Relaxed point defects in Zr3C2N (P-3m1)

Each is one defect in a periodic cell, named by the atoms that it adds and removes. Nearby atoms may have rearranged, and its site needn't be the most stable one. Unless it was free, the lattice is the bulk crystal's, which may come from another functional.

One Zr vacancy (C18N9Zr26), relaxed in r2SCAN:
53
Lattice="9.9118 0 0 -4.9559 8.5839 0 4.9559 2.8613 8.0994" pbc="T T T"
Zr 9.912 0.025 0.051
Zr 1.631 2.849 0.051
Zr 8.281 2.849 0.051
C 1.736 0.905 1.336
C 8.175 0.905 1.336
C 0 3.913 1.336
C 4.956 0.954 1.39
C 3.294 3.809 1.402
C 6.618 3.809 1.402
C -1.652 6.676 1.39
C 1.652 6.676 1.39
C 4.956 6.688 1.402
Zr 3.253 1.9 2.674
Zr 6.659 1.9 2.674
Zr 1.62 4.728 2.674
Zr 8.292 4.728 2.674
Zr 4.956 4.769 2.7
Zr 0 7.63 2.66
Zr 3.323 7.678 2.674
Zr 6.589 7.678 2.674
N 0 5.703 4.036
N -1.669 8.594 4.036
N 1.669 8.594 4.036
N 1.76 2.924 4.14
N 4.956 2.873 4.068
N 8.152 2.924 4.14
N 3.314 5.717 4.068
N 6.597 5.717 4.068
N 4.956 8.459 4.14
Zr 9.912 3.784 5.346
Zr 3.331 9.553 5.346
Zr 6.581 9.553 5.346
Zr 3.305 3.815 5.433
Zr 6.607 3.815 5.433
Zr 1.667 6.668 5.428
Zr 4.956 6.675 5.433
Zr 8.245 6.668 5.428
Zr 0 9.555 5.428
C 8.268 4.776 6.707
C 11.555 4.776 6.707
C 3.294 7.634 6.707
C 6.618 7.634 6.707
C 9.912 7.63 6.705
C 1.65 10.481 6.707
C 4.956 10.491 6.662
C 8.262 10.481 6.707
C 4.956 4.769 6.777
Zr 8.263 2.86 8.088
Zr 11.561 2.86 8.088
Zr 9.912 5.714 8.096
Zr 1.659 8.588 8.096
Zr 4.956 8.587 8.088
Zr 8.252 8.588 8.096

One N vacancy (C18N8Zr27), relaxed in r2SCAN:
53
Lattice="9.9118 0 0 -4.9559 8.5839 0 4.9559 2.8613 8.0994" pbc="T T T"
Zr 3.312 0.013 0
Zr 6.6 0.013 0
Zr 1.667 2.861 0
Zr 4.956 2.861 0
Zr 8.244 2.861 0
Zr 3.312 5.709 0
Zr 6.6 5.709 0
Zr 4.956 8.584 0.018
C 1.65 0.953 1.404
C 4.956 0.954 1.392
C 8.261 0.953 1.404
C 0 3.801 1.395
C 3.304 3.815 1.392
C 6.608 3.815 1.392
C -1.664 6.683 1.395
C 1.664 6.683 1.395
C 4.956 6.678 1.404
Zr 9.912 1.986 2.64
Zr 3.236 7.591 2.64
Zr 6.676 7.591 2.64
Zr 3.296 1.903 2.671
Zr 6.616 1.903 2.671
Zr 1.658 4.765 2.685
Zr 4.956 4.778 2.671
Zr 8.254 4.765 2.685
Zr 0 7.637 2.685
N 1.654 2.864 4.05
N 8.258 2.864 4.05
N 0 5.723 4.046
N 3.302 5.72 4.05
N 6.61 5.72 4.05
N -1.648 8.584 4.05
N 1.648 8.584 4.05
N 4.956 2.861 4.053
Zr 3.298 3.818 5.415
Zr 6.614 3.818 5.415
Zr 9.912 3.806 5.428
Zr 1.66 6.681 5.428
Zr 8.252 6.681 5.428
Zr 0 9.531 5.415
Zr 4.956 6.598 5.46
Zr 3.236 9.577 5.46
Zr 6.676 9.577 5.46
C 4.956 4.783 6.704
C 8.26 4.769 6.707
C 11.564 4.769 6.707
C 3.306 7.631 6.696
C 6.606 7.631 6.696
C 9.912 7.63 6.707
C 1.664 10.484 6.704
C 4.956 10.49 6.696
C 8.248 10.484 6.704
Zr 4.956 8.584 8.081
